Relaxed structures: amorphous SiO2/HfO2 with an oxide layer of 75% Na and 25% Zr

Each slab has the added oxide between SiO2 below and HfO2 above. Learned potentials melted, quenched and relaxed it. DFT then relaxed only its middle, for up to 12 steps.

A slab (Hf24Na6O103Si24Zr2), relaxed in r2SCAN:
159
Lattice="10.5 0 0 0 10.5 0 0 0 28" pbc="T T F"
O 7.79 6.24 5.03
O 10.41 6.859 5.02
O 4.939 6.402 5.081
O 6.233 4.165 5.255
O 9.533 4.225 5.36
O 2.525 7.428 5.405
O 0.733 9.463 5.391
O 2.498 0.951 5.57
Si 6.339 5.727 5.585
Si 9.263 5.832 5.612
O 10.414 1.648 5.676
O 7.831 2.153 5.652
Si 0.988 7.881 5.74
O 5.089 1.95 5.814
Si 1.001 0.464 6.018
Si 6.422 2.822 6.122
Si 9.294 2.764 6.086
Si 3.802 6.824 6.197
Si 3.625 1.691 6.481
O 2.949 3.075 6.968
O 3.467 5.588 7.23
O 6.349 5.993 7.192
O 9.305 6.053 7.237
O 4.55 7.909 7.162
O 0.857 7.606 7.343
O 0.977 0.293 7.623
O 1.061 4.887 7.579
O 3.947 0.714 7.715
O 9.174 3.035 7.709
O 6.599 3.22 7.709
O 7.126 8.416 7.667
Si 2.572 4.368 7.842
Si 5.906 7.375 7.897
Si 0.24 6.236 7.972
O 9.079 9.995 8.355
O 6.504 0.295 8.46
Si 7.905 3.385 8.686
Si 7.565 9.588 8.685
Si 10.463 0.165 8.879
Si 4.936 0.513 8.968
O 2.953 4.009 9.386
O 8.125 4.83 9.472
O 0.383 6.315 9.54
O 5.531 7.25 9.458
O 10.35 1.596 9.714
O 4.835 2.023 9.693
O 4.456 9.845 9.891
O 7.733 2.377 9.96
Si 3.491 2.726 10.242
Na 2.759 8.324 10.199
O 7.488 8.899 10.176
O 0.768 10.001 10.204
O 2.42 1.525 10.301
Si 6.381 7.815 10.727
Si 0.971 1.067 10.815
Si 8.196 5.444 10.996
Si 0.534 6.015 11.151
O 6.971 6.415 11.305
O 9.453 6.302 11.522
Si 7.648 2.541 11.561
O 0.632 4.426 11.665
O 1.717 6.863 11.718
O 3.692 3.149 11.797
Na 4.491 0.158 11.881
O 5.547 8.47 11.925
O 8.224 4.079 11.951
O 6.15 2.332 12.072
O 0.817 1.491 12.358
O 8.692 1.724 12.449
Si 4.949 3.096 12.853
Zr 10.173 3.167 12.896
Na 2.719 5.302 12.992
O 5.23 4.612 13.167
Na 9.001 10.091 13.429
Si 6.055 8.642 13.507
O 5.706 10.26 13.732
O 7.585 8.402 13.754
O 4.585 2.089 14.075
O 5.025 7.675 14.293
O 10.454 3.709 14.703
Na 1.561 0.959 14.759
Zr 5.234 5.785 14.842
Si 4.945 0.682 14.86
Na 8.669 6.938 14.977
O 10.458 9.882 15.035
O 3.399 4.999 15.209
O 3.542 10.464 15.182
O 7.097 5.191 15.3
O 5.807 0.809 16.237
O 1.789 3.032 16.805
Hf 10.461 4.089 16.796
O 1.758 8.322 16.844
O 8.502 8.373 16.839
O 8.639 0.406 16.886
O 8.605 3.126 16.886
O 5.153 5.87 16.882
Hf 10.365 9.721 16.88
O 1.603 0.356 16.959
O 5.218 3.383 16.977
O 5.18 8.698 17.005
Hf 3.272 9.654 17.04
Hf 3.341 4.525 17.166
Hf 7.049 4.523 17.193
Hf 6.976 9.796 17.233
O 1.345 5.513 17.323
O 9.127 5.626 17.254
O 3.652 0.697 18.313
Hf 1.689 1.767 18.407
Hf 8.694 1.78 18.419
Hf 5.223 1.984 18.417
Hf 1.77 7.138 18.434
Hf 5.166 7.183 18.423
Hf 8.59 7.168 18.431
O 3.467 5.975 18.634
O 6.915 5.99 18.606
O 6.836 0.684 18.67
O 10.403 0.679 18.663
O 10.473 3.237 18.746
O 10.422 8.126 18.809
O 3.42 3.181 18.892
O 6.97 3.216 18.913
O 3.393 8.479 18.879
O 6.95 8.5 18.898
O 5.183 2.049 20.544
O 8.684 2.05 20.545
O 1.685 2.05 20.544
O 1.682 7.3 20.545
O 5.185 7.3 20.547
O 8.684 7.3 20.547
O 1.688 4.575 20.737
O 5.184 4.575 20.74
O 8.685 4.573 20.743
O 1.685 9.825 20.74
O 5.187 9.824 20.739
O 8.684 9.824 20.744
Hf 3.435 3.461 21.029
Hf 6.934 3.462 21.029
Hf 10.436 3.461 21.028
Hf 3.435 8.712 21.029
Hf 6.935 8.711 21.033
Hf 10.435 8.71 21.031
Hf 1.686 0.797 22.127
Hf 5.186 0.796 22.127
Hf 8.685 0.796 22.129
Hf 1.687 6.045 22.127
Hf 5.184 6.046 22.129
Hf 8.686 6.046 22.129
O 3.435 2.089 22.5
O 6.931 2.088 22.499
O 10.436 2.087 22.498
O 3.431 7.339 22.499
O 6.934 7.338 22.504
O 10.435 7.336 22.502
O 3.436 4.898 22.556
O 6.933 4.899 22.553
O 10.438 4.896 22.553
O 3.436 10.149 22.553
O 6.934 10.149 22.558
O 10.436 10.148 22.554

A slab (Hf24Na6O103Si24Zr2), relaxed in r2SCAN:
159
Lattice="10.5 0 0 0 10.5 0 0 0 28" pbc="T T F"
O 7.074 5.351 5.142
O 8.519 3.264 5.213
O 4.987 6.878 5.302
O 9.658 9.838 5.334
O 0.181 1.954 5.482
O 0.359 4.674 5.494
O 10.15 7.222 5.505
O 5.812 2.971 5.58
O 3.707 4.437 5.617
O 2.232 6.563 5.572
O 7.643 7.976 5.583
Si 7.146 3.866 5.811
Si 6.57 6.749 5.793
Si 9.993 3.36 5.905
Si 3.713 6.039 5.965
Si 9.18 8.419 6.01
Si 0.029 0.477 6.133
Si 0.732 6.16 6.074
O 3.584 1.677 6.225
Si 4.358 3.107 6.314
O 1.559 10.446 6.342
Si 2.772 0.63 7.184
O 7.267 3.893 7.435
O 6.54 6.491 7.381
O 9.819 3.483 7.516
O 9.779 0.637 7.578
O 3.912 6.239 7.569
O 9.44 8.628 7.629
O 0.684 6.24 7.704
O 3.672 9.899 7.785
O 4.418 3.445 7.885
O 2.139 1.494 8.412
Si 8.556 4.02 8.39
Si 5.299 6.483 8.393
O 8.817 5.601 8.713
Si 9.726 9.904 8.654
O 5.298 8.044 8.915
Si 10.328 6.07 9.06
Si 4.324 9.325 9.152
Na 7.015 1.447 9.416
Si 4.499 3.872 9.419
O 0.654 10.053 9.447
O 5.38 5.274 9.503
O 8.235 3.208 9.688
O 8.499 9.994 9.737
Si 1.446 0.975 9.817
O 5.042 0.051 9.976
O 3.053 4.193 10.025
O 0.646 5.066 10.049
O 3.113 8.729 10.027
O 10.074 7.328 10.063
O 5.032 2.59 10.254
O 0.315 1.875 10.532
O 2.747 0.982 10.784
Si 2.023 5.051 10.887
Si 4.356 1.22 11.006
O 7.508 7.132 10.956
O 2.599 6.521 11.226
Na 7.715 4.384 11.415
Si 9.105 7.264 11.367
Si 3.348 7.93 11.398
Si 8.365 9.927 11.399
O 4.919 7.609 11.688
O 8.72 0.884 11.923
O 6.866 9.465 11.851
Si 10.097 1.815 12.029
Si 6.476 7.875 12.025
O 9.324 8.753 12.004
O 9.49 3.301 12.386
O 1.82 4.421 12.371
O 4.668 1.318 12.53
O 9.321 6.09 12.459
O 2.778 8.867 12.561
O 0.578 1.333 13.15
Zr 0.108 4.557 13.402
O 6.816 7.215 13.448
Na 2.635 2.084 13.612
Na 3.707 5.243 13.866
Si 2.84 8.73 14.167
Zr 8.277 6.444 14.64
O 2.814 7.138 14.561
Na 5.339 1.495 14.689
O 10.408 6.295 14.72
O 1.402 9.143 14.859
O 4.075 9.48 14.87
O 0.694 3.623 14.982
O 7.841 4.595 15.05
Na 0.191 0.547 15.211
O 3.819 3.491 15.218
Hf 1.181 7.395 15.814
O 8.159 7.836 15.989
O 2.711 0.538 16.743
O 2.027 5.637 16.717
O 5.915 0.113 16.808
O 5.972 2.758 16.751
Hf 0.534 4.118 16.859
Hf 4.066 9.574 16.901
O 8.985 10.466 16.854
Hf 4.22 3.906 16.996
O 5.881 5.26 16.982
O 9.303 5.333 16.992
Hf 7.617 3.977 17.114
O 9.595 2.743 17.177
Hf 7.426 9.237 17.235
O 2.789 8.082 17.36
O 5.532 8.156 17.455
O 2.047 3.156 17.668
O 0.358 7.606 17.726
Hf 9.238 1.172 18.396
Hf 5.901 1.442 18.414
Hf 2.472 1.375 18.474
Hf 2.223 6.569 18.502
Hf 5.962 6.556 18.488
Hf 9.342 6.586 18.517
O 7.604 2.526 18.634
O 4.246 2.579 18.607
O 7.743 7.795 18.662
O 4.037 5.626 18.842
O 4.124 0.002 18.917
O 0.611 0.52 18.928
O 7.598 5.24 18.916
O 0.578 5.327 18.992
O 7.521 10.491 18.98
O 2.34 1.265 20.615
O 5.845 1.262 20.614
O 9.342 1.265 20.618
O 2.339 6.516 20.616
O 5.844 6.512 20.612
O 9.345 6.513 20.612
O 2.343 3.986 20.811
O 5.843 3.985 20.805
O 9.344 3.985 20.813
O 2.342 9.238 20.814
O 5.844 9.234 20.808
O 9.342 9.236 20.808
Hf 0.593 5.101 21.1
Hf 4.093 5.1 21.096
Hf 7.594 5.099 21.094
Hf 4.093 10.35 21.097
Hf 0.591 10.352 21.1
Hf 7.593 10.352 21.099
Hf 2.343 2.514 22.2
Hf 5.843 2.514 22.197
Hf 9.342 2.514 22.204
Hf 2.342 7.764 22.201
Hf 5.843 7.762 22.197
Hf 9.342 7.763 22.198
O 0.592 1.219 22.575
O 4.092 1.217 22.569
O 7.593 1.219 22.574
O 0.593 3.662 22.627
O 4.094 3.659 22.623
O 7.589 3.662 22.625
O 0.591 6.469 22.575
O 4.095 6.467 22.57
O 7.594 6.468 22.567
O 0.59 8.912 22.626
O 4.094 8.909 22.624
O 7.591 8.91 22.625

A slab (Hf24Na6O103Si24Zr2), relaxed in r2SCAN:
159
Lattice="10.5 0 0 0 10.5 0 0 0 28" pbc="T T F"
O 1.726 0.815 5.13
O 8.563 4.352 5.184
O 4.494 1.259 5.329
O 8.873 7.211 5.264
O 9.904 9.843 5.252
O 7.326 1.817 5.454
O 9.898 2.016 5.489
O 2.766 3.223 5.512
O 5.592 3.574 5.736
Si 0.227 0.651 5.793
Si 2.967 1.622 5.823
Si 8.208 5.837 5.84
O 6.58 5.995 5.793
Si 8.563 2.838 5.87
Si 5.797 2.002 5.997
O 1.761 5.754 6.016
Si 9.53 8.482 6.079
Si 2.728 4.519 6.465
Si 5.654 4.928 6.601
O 0.451 7.987 6.633
O 4.114 5.325 6.727
Si 1.43 6.865 7.167
O 8.553 8.902 7.292
O 4.634 9.504 7.303
O 0.432 0.506 7.408
O 2.876 1.287 7.417
O 8.64 5.703 7.411
O 8.455 3.114 7.483
O 5.712 1.647 7.568
O 2.737 7.598 7.798
O 2.188 3.916 7.88
O 6.353 4.644 8.047
Si 3.388 9.009 7.989
Si 7.969 4.474 8.258
Si 1.719 0.686 8.392
O 0.811 6.047 8.419
O 6.681 10.021 8.71
Si 8.082 9.222 8.79
Si 5.948 0.9 8.921
O 2.305 9.77 8.91
Si 1.867 4.978 9.105
O 7.349 7.819 9.305
O 1.32 1.488 9.748
O 4.574 0.799 9.768
O 8.328 4.412 9.822
O 3.138 5.714 9.789
O 6.982 1.734 9.865
O 9.149 9.614 9.932
O 1.26 4.065 10.264
O 5.541 6.514 10.598
Si 6.609 7.724 10.742
Si 1.669 2.633 10.863
Si 4.003 6.223 11.078
Si 4.262 1.116 11.323
O 3.193 2.335 11.343
O 5.638 8.918 11.344
Si 7.17 1.453 11.437
Si 8.201 4.187 11.441
O 3.364 7.675 11.579
Si 8.824 9.28 11.55
O 7.933 7.914 11.706
O 7.852 0.074 11.945
O 8.211 2.586 11.895
O 3.571 10.288 11.959
O 5.66 1.475 12.089
O 9.581 4.711 12.096
O 6.901 4.774 12.101
O 0.767 2.594 12.205
O 4.01 5.227 12.32
Si 4.307 8.831 12.302
Na 1.402 10.482 12.326
O 10.12 9.26 12.431
Na 0.849 7.304 12.614
Si 0.171 3.971 13.049
Na 9.457 1.073 13.4
O 1.199 5.156 13.385
Zr 5.578 5.071 13.635
O 4.534 8.704 13.871
O 6.527 6.736 14.136
Na 6.171 10.492 14.228
O 10.128 3.175 14.333
O 1.278 0.279 14.509
O 2.05 7.704 14.59
O 5.729 3.398 14.653
O 4.057 0.629 14.831
Hf 2.286 5.715 15.043
O 8.294 0.42 15.135
O 2.691 3.494 15.064
O 4.276 5.917 15.212
Na 10.151 9.25 15.26
Zr 1.213 2.071 15.362
Hf 2.846 9.434 15.426
Na 8.058 2.947 15.612
Hf 4.38 2.317 15.754
Hf 5.678 7.322 15.802
O 1.218 5.586 16.648
O 2.579 1.389 16.713
O 6.038 1.469 16.654
O 6.708 5.963 16.78
O 4.136 8.52 16.824
O 6.549 9.024 16.778
O 1.456 9.237 16.828
O 0.007 2.158 16.889
Hf 7.779 0.135 16.953
O 9.342 9.709 17.664
O 4.285 2.99 17.831
O 8.096 1.923 18.024
O 9.309 6.852 18.207
Hf 0.394 5.666 18.445
O 9.255 4.348 18.472
Hf 7.59 5.834 18.493
Hf 0.481 9.156 18.487
Hf 5.282 9.184 18.517
Hf 2.775 1.845 18.588
Hf 6.015 2.161 18.564
Hf 9.887 2.505 18.672
O 4.081 0.386 18.798
O 6.612 0.162 19.031
O 1.31 3.632 19.034
O 1.163 0.531 19.089
O 6.675 3.981 19.096
O 1.317 7.365 19.099
O 6.448 7.469 19.096
O 5.238 2.128 20.723
O 10.488 2.128 20.717
O 5.235 5.63 20.723
O 10.486 5.629 20.718
O 5.234 9.129 20.724
O 10.485 9.127 20.718
O 2.517 2.129 20.916
O 7.765 2.129 20.92
O 2.514 5.628 20.917
O 7.763 5.631 20.921
O 2.513 9.129 20.917
O 7.763 9.129 20.92
Hf 1.402 0.379 21.201
Hf 6.652 0.38 21.208
Hf 1.404 3.877 21.201
Hf 6.653 3.879 21.207
Hf 1.401 7.378 21.201
Hf 6.65 7.38 21.21
Hf 3.988 2.127 22.307
Hf 9.241 2.128 22.305
Hf 3.986 5.627 22.307
Hf 9.239 5.629 22.304
Hf 3.985 9.128 22.308
Hf 9.239 9.128 22.304
O 0.034 0.379 22.672
O 2.841 0.379 22.73
O 5.283 0.378 22.68
O 8.094 0.38 22.733
O 0.035 3.876 22.672
O 2.842 3.878 22.731
O 5.283 3.878 22.677
O 8.095 3.881 22.732
O 0.034 7.379 22.675
O 2.841 7.378 22.729
O 5.282 7.378 22.682
O 8.094 7.381 22.733

A slab (Hf24Na6O103Si24Zr2), relaxed in r2SCAN:
159
Lattice="10.5 0 0 0 10.5 0 0 0 28" pbc="T T F"
O 9.453 1.031 5.059
O 2.692 1.472 5.071
O 0.976 9.902 5.051
O 3.424 9.337 5.244
O 3.265 4.152 5.294
O 4.354 6.725 5.317
O 9.105 8.671 5.258
O 8.498 3.562 5.44
Si 9.963 10.041 5.57
O 0.69 3.065 5.689
O 5.934 4.643 5.729
Si 2.359 10.477 5.666
Si 2.338 2.895 5.821
O 8.193 6.123 5.784
Si 9.647 2.476 5.854
Si 4.397 5.188 5.932
Si 4.208 8.184 6.064
Si 7.524 4.675 6.169
O 5.645 8.907 6.342
Si 8.807 7.499 6.391
O 9.979 10.101 7.192
O 2.252 0.192 7.298
O 10.143 7.243 7.254
O 9.347 2.107 7.417
O 2.799 2.696 7.378
O 3.351 7.867 7.417
O 7.481 0.161 7.544
O 3.961 5.355 7.5
O 7.769 8.031 7.498
Si 6.704 9.219 7.527
O 7.533 4.379 7.755
Si 9.003 0.622 7.974
Si 2.952 1.328 8.243
Si 3.072 6.487 8.252
O 1.5 6.109 8.386
O 4.458 0.77 8.506
Si 0.13 6.895 8.747
O 5.949 9.178 8.956
Si 7.394 4.133 9.345
O 9.194 0.57 9.516
O 9.811 5.792 9.595
O 2.219 1.418 9.678
O 6.43 2.862 9.709
O 3.755 6.685 9.697
O 0.07 8.208 9.713
Si 4.958 10.22 9.686
O 0.852 3.627 9.83
O 8.77 3.556 9.95
O 6.937 5.475 10.132
Si 10.059 4.412 10.414
O 3.975 9.216 10.525
Si 1.456 2.41 10.707
O 8.103 7.86 10.722
O 5.737 0.592 10.833
Si 4.15 7.622 10.943
Si 9.361 0.775 11.071
Si 6.508 2.013 11.091
Si 9.657 8.268 11.093
Si 7.148 6.634 11.265
O 0.188 1.622 11.435
O 5.69 7.385 11.442
O 8.001 1.509 11.635
O 9.504 9.799 11.666
O 2.418 2.986 11.837
O 10.117 4.463 12.009
O 3.174 7.164 12.126
O 5.804 2.933 12.214
O 10.245 7.375 12.242
Na 6.961 9.492 12.271
O 7.773 6.135 12.661
Na 9.482 2.498 13.439
Hf 9.672 5.891 13.484
Zr 2.404 3.903 13.594
O 1.406 5.805 13.587
Si 2.703 6.818 13.646
Si 5.582 2.969 13.835
O 4.021 2.783 14.204
O 3.707 5.67 14.325
O 7.687 9.607 14.271
O 6.673 1.947 14.426
O 2.689 8.197 14.428
O 1.052 3.072 14.586
O 6.026 4.32 14.653
O 9.075 4.307 14.81
O 9.773 6.994 15.158
Na 7.616 7.669 15.435
Hf 7.055 0.171 15.665
O 5.084 10.187 15.681
O 9.007 1.801 15.763
Hf 7.558 3.404 15.918
Na 3.569 1.443 15.989
Hf 4.943 5.54 16.087
Zr 3.67 8.808 16.102
Na 0.197 10.497 16.223
Hf 10.427 3.259 16.348
O 5.337 7.429 16.413
O 6.701 5.058 16.94
Hf 0.128 6.922 16.923
O 2.445 10.078 16.931
O 6.58 1.925 16.999
O 2.319 7.218 17.046
O 1.145 1.937 17.079
O 0.889 4.953 17.094
O 7.429 9.283 17.136
O 3.849 4.81 17.502
O 8.824 3.784 17.565
O 0.221 8.75 17.6
O 9.108 6.512 18.143
O 3.982 1.812 18.246
O 4.072 8.742 18.315
Hf 6.023 8.579 18.352
Hf 2.25 5.244 18.577
Hf 2.039 8.735 18.606
Hf 7.757 5.199 18.715
Hf 2.12 1.661 18.756
Hf 5.843 1.789 18.775
Na 9.1 8.846 19.073
O 6.535 6.872 19.221
O 1.513 3.502 19.292
O 6.489 3.566 19.337
O 1.33 6.898 19.306
O 6.26 10.401 19.292
O 1.271 10.476 19.356
O 2.563 1.71 20.936
O 7.814 1.709 20.938
O 2.563 5.204 20.934
O 7.812 5.206 20.939
O 2.562 8.709 20.931
O 7.811 8.707 20.937
O 0.035 1.713 21.132
O 5.285 1.705 21.126
O 0.034 5.208 21.13
O 5.285 5.202 21.131
O 0.034 8.709 21.132
O 5.284 8.703 21.128
Hf 1.153 3.46 21.42
Hf 6.403 3.454 21.419
Hf 1.148 6.958 21.416
Hf 6.399 6.954 21.419
Hf 1.15 10.46 21.418
Hf 6.401 10.455 21.419
Hf 3.817 1.704 22.519
Hf 9.066 1.709 22.523
Hf 3.814 5.202 22.52
Hf 9.065 5.206 22.523
Hf 3.812 8.703 22.517
Hf 9.062 8.707 22.522
O 2.522 3.458 22.895
O 4.964 3.45 22.945
O 7.771 3.458 22.895
O 10.214 3.46 22.948
O 2.518 6.959 22.887
O 4.959 6.952 22.943
O 7.768 6.96 22.894
O 10.21 6.956 22.945
O 2.519 10.455 22.891
O 4.961 10.454 22.941
O 7.769 10.458 22.894
O 10.211 10.459 22.943

A slab (Hf24Na6O103Si24Zr2), relaxed in r2SCAN:
159
Lattice="10.5 0 0 0 10.5 0 0 0 29" pbc="T T F"
O 9.097 1.572 5.461
O 8.231 4.339 5.549
O 7.171 6.848 5.551
O 8.261 9.441 5.606
O 0.413 10.182 5.85
Si 9.341 0.075 6.112
O 5.529 4.785 6.221
Si 7.1 5.345 6.231
Si 7.196 8.347 6.238
O 3.192 10.084 6.202
Si 8.939 3.014 6.252
O 5.653 8.899 6.256
O 5.599 0.946 6.435
O 2.897 3.779 6.674
O 10.487 3.394 6.763
Si 4.717 10.113 6.822
Si 1.708 10.411 6.833
O 1.726 1.472 7.272
O 7.702 2.66 7.276
Si 1.526 3.075 7.337
Si 4.393 4.19 7.279
Si 6.295 1.896 7.573
O 9.164 0.213 7.729
O 7.541 5.536 7.791
O 7.702 8.119 7.768
O 5.116 2.912 7.975
O 1.435 9.415 8.09
O 4.487 10.1 8.431
O 4.138 5.215 8.512
Si 7.386 6.855 8.734
O 6.744 0.899 8.765
O 1.603 3.578 8.871
Si 8.28 0.438 9.05
O 5.848 6.997 9.233
Si 1.675 9.278 9.686
O 9.002 1.72 9.816
Si 4.907 5.734 9.823
Si 4.391 0.035 10.016
O 8.356 6.875 10.007
O 1.931 7.716 9.959
O 8.274 9.762 10.147
O 2.804 10.279 10.279
Si 1.611 3.722 10.448
O 4.766 1.581 10.451
O 5.47 4.33 10.545
O 0.342 9.698 10.454
O 1.355 5.273 10.833
O 3.867 6.312 10.899
O 5.256 9.504 10.888
O 3.041 3.394 11.092
Si 2.273 6.621 11.089
O 0.564 2.716 11.157
Si 4.612 3.037 11.18
Si 9.589 2.051 11.29
Si 9.473 9.702 11.263
Si 8.194 7.138 11.614
O 6.692 7.602 12.021
O 9.528 0.61 12.101
O 9.218 8.334 12.076
O 8.723 3.088 12.152
O 8.501 5.724 12.26
Si 5.738 8.924 12.332
O 1.998 7.016 12.593
O 4.97 2.979 12.766
Si 8.613 4.386 13.187
Na 1.677 4.541 13.272
O 4.527 8.392 13.277
O 6.416 10.049 13.258
Na 7.054 1.892 13.601
Na 5.812 5.537 13.6
O 4.024 0.847 13.96
O 10.054 4.573 13.972
O 7.403 4.119 14.116
Si 4.192 2.436 14.177
O 2.763 3.057 14.444
Zr 2.863 7.36 14.434
O 4.154 6.114 14.892
Zr 4.945 9.852 14.905
O 9.083 6.832 14.986
Na 2.043 0.627 15.249
Si 10.187 5.639 15.233
O 1.215 6.221 15.238
O 5.277 2.637 15.398
O 3.14 9.069 15.395
O 6.67 9.13 15.9
Na 3.108 4.567 15.979
Hf 8.545 8.321 16.128
O 9.954 9.693 16.196
O 10.001 4.905 16.66
O 4.828 0.331 16.794
Hf 5.669 2.416 17.369
Na 0.571 2.597 17.432
O 1.694 0.526 17.61
O 4.585 4.285 17.631
O 7.057 4.095 17.726
O 7.315 7.562 17.709
O 9.83 7.589 17.661
O 7.062 0.814 17.788
O 1.886 4.354 17.782
O 4.767 7.626 17.786
O 1.875 7.657 17.772
Hf 0.613 9.332 17.863
Hf 5.858 9.434 17.933
Hf 0.669 5.945 18.051
Hf 5.754 5.864 18.152
O 4.267 2.165 18.818
O 9.433 2.404 18.869
O 9.538 9.623 19.123
Hf 2.904 0.7 19.232
Hf 3.183 4.072 19.232
O 4.265 9.605 19.238
Hf 8.315 0.811 19.321
Hf 8.326 4.024 19.264
O 9.577 5.729 19.337
Hf 8.51 7.604 19.319
Hf 3.264 7.711 19.271
O 4.33 5.883 19.558
O 7.06 5.957 19.733
O 1.76 9.383 19.729
O 7.052 9.352 19.683
O 1.916 2.436 19.79
O 7.05 2.453 19.841
O 1.819 5.975 19.772
O 2.966 0.67 21.396
O 8.218 0.677 21.402
O 2.968 4.174 21.397
O 8.218 4.168 21.402
O 2.967 7.672 21.401
O 8.217 7.672 21.401
O 0.439 0.671 21.591
O 5.69 0.673 21.591
O 0.44 4.173 21.593
O 5.69 4.171 21.595
O 0.439 7.672 21.595
O 5.691 7.671 21.596
Hf 1.554 2.422 21.877
Hf 6.808 2.422 21.888
Hf 1.555 5.923 21.883
Hf 6.804 5.921 21.885
Hf 1.555 9.422 21.881
Hf 6.805 9.423 21.883
Hf 4.218 0.67 22.981
Hf 9.47 0.671 22.986
Hf 4.218 4.17 22.983
Hf 9.47 4.171 22.986
Hf 4.219 7.67 22.985
Hf 9.469 7.671 22.985
O 0.118 2.421 23.406
O 2.924 2.423 23.351
O 5.365 2.419 23.41
O 8.175 2.425 23.365
O 0.117 5.922 23.409
O 2.924 5.922 23.358
O 5.366 5.92 23.409
O 8.175 5.923 23.358
O 0.117 9.422 23.409
O 2.924 9.426 23.356
O 5.365 9.421 23.407
O 8.175 9.425 23.356

A slab (Hf24Na6O103Si24Zr2), relaxed in r2SCAN:
159
Lattice="10.5 0 0 0 10.5 0 0 0 29" pbc="T T F"
O 8.393 4.509 5.421
O 8.244 7.063 5.41
O 7.973 9.884 5.495
O 0.347 5.81 5.632
O 7.394 2.097 5.763
O 5.726 4.216 5.895
O 3.001 4.612 5.924
Si 9.213 5.822 5.947
O 9.852 1.128 6.099
Si 7.237 3.66 6.199
Si 8.248 0.815 6.271
O 0.649 3.451 6.342
Si 8.273 8.459 6.252
Si 1.443 4.853 6.435
O 4.195 2.248 6.532
Si 4.308 3.884 6.619
O 9.821 8.393 6.689
Si 0.405 1.994 6.979
O 1.873 1.411 7.23
O 1.326 9.439 7.499
Si 3.43 1.327 7.619
O 9.158 5.789 7.574
O 7.431 8.527 7.667
O 3.8 10.243 7.724
O 7.784 0.582 7.825
O 7.485 3.846 7.812
O 1.698 5.361 7.966
Si 0.031 8.687 8.091
O 4.382 4.26 8.223
O 3.086 7.684 8.286
Si 2.68 9.255 8.347
O 10.147 2.132 8.374
Si 8.338 4.94 8.67
Si 7.905 9.722 8.706
Si 1.965 6.646 8.905
O 0.535 7.417 8.962
O 9.495 9.501 9.036
O 3.798 1.893 9.091
O 1.751 3.405 9.428
Si 3.405 3.43 9.389
Si 0.152 3.068 9.607
O 9.595 4.322 9.575
O 7.524 5.685 9.87
O 2.467 9.682 9.906
O 7.129 9.901 10.055
O 2.372 6.113 10.345
O 4.867 9.077 10.803
O 3.864 3.671 10.9
O 10.399 2.364 11.019
O 5.258 5.79 11.181
Si 3.367 9.425 11.24
Si 6.82 6.134 11.275
Si 6.405 9.24 11.336
O 7.03 7.703 11.503
Si 2.227 6.656 11.867
Si 4.383 4.7 11.994
O 2.755 8.143 11.992
Na 9.578 4.996 12.191
O 3.321 0.145 12.295
Si 0.271 2.389 12.608
O 0.834 6.396 12.561
O 7.339 5.373 12.671
O 3.226 5.61 12.7
O 6.568 9.975 12.699
O 1.243 3.631 12.892
O 0.904 0.943 12.952
O 5.255 3.893 13.097
Na 5.317 1.179 13.414
O 9.437 2.517 13.498
Si 2.315 0.432 13.579
Si 6.414 4.699 13.976
Na 6.319 8.158 13.975
Hf 1.437 5.198 14.199
O 3.076 1.564 14.43
O 1.906 9.604 14.353
Na 9.678 0.385 14.674
O 10.054 5.159 14.685
O 5.703 5.892 14.798
O 7.266 3.685 14.894
O 2.159 6.93 15.09
O 3.03 4.508 15.292
Hf 9.401 3.382 15.414
O 4.753 8.334 15.421
O 5.786 0.642 15.562
O 0.783 2.702 15.944
Hf 3.936 6.526 15.915
Hf 2.995 2.645 16.138
Hf 1.372 8.728 16.065
Na 8.609 6.353 16.181
O 8.709 1.708 16.417
O 0.475 10.409 16.614
Zr 6.663 1.951 16.707
O 10.359 7.686 16.826
O 4.924 3.287 16.922
Zr 4.882 9.673 16.897
O 3.573 0.767 17.093
O 9.074 4.375 17.121
O 2.941 8.36 17.19
O 3.456 5.677 17.723
O 6.461 0.167 17.849
Hf 0.332 1.549 17.791
O 2.17 2.658 18.039
O 5.419 7.81 17.965
O 7.888 7.459 18.151
O 6.637 5.26 18.455
O 7.271 2.487 18.729
Hf 4.784 4.401 18.684
Hf 9.733 7.778 18.717
Na 1.286 4.75 18.874
Si 6.501 6.926 18.905
Hf 8.528 4.135 18.989
Hf 3.179 1.052 19.101
Hf 3.328 7.727 19.122
O 1.297 0.507 19.21
O 3.951 9.688 19.195
O 9.264 9.985 19.232
O 10.08 2.772 19.293
Hf 7.413 0.414 19.537
O 4.574 2.6 19.532
O 9.726 5.869 19.495
O 1.346 7.356 19.521
O 4.775 6.315 19.648
O 6.581 9.457 20.436
O 6.941 6.911 20.532
O 9.267 8.053 20.831
O 8.643 3.958 21.039
O 3.529 4.461 21.116
O 6.16 1.079 21.225
O 6.058 4.526 21.234
O 3.597 7.931 21.24
Hf 9.954 9.991 21.19
O 3.547 1.081 21.275
O 8.867 1.184 21.253
Hf 0.106 6.55 21.441
O 0.775 4.554 21.458
Hf 5.037 2.808 21.611
Hf 5.143 6.341 21.641
Hf 10.205 2.752 21.718
O 0.847 0.895 21.783
O 0.869 8.498 21.988
Hf 4.944 10.02 21.954
Hf 7.718 7.762 22.313
O 5.742 8.289 22.443
Hf 7.629 4.454 22.637
O 9.022 6.187 22.649
Hf 7.497 1.141 22.789
Hf 2.323 4.556 22.761
O 8.457 9.662 22.752
Hf 2.422 1.277 22.922
Hf 2.563 7.903 22.898
O 6.391 2.893 23.119
O 6.592 6.128 23.139
O 3.67 2.878 23.151
O 3.748 6.169 23.16
O 1.294 6.312 23.202
O 8.866 2.811 23.271
O 1.192 2.886 23.323
O 3.124 9.858 23.346
O 5.881 0.198 23.529
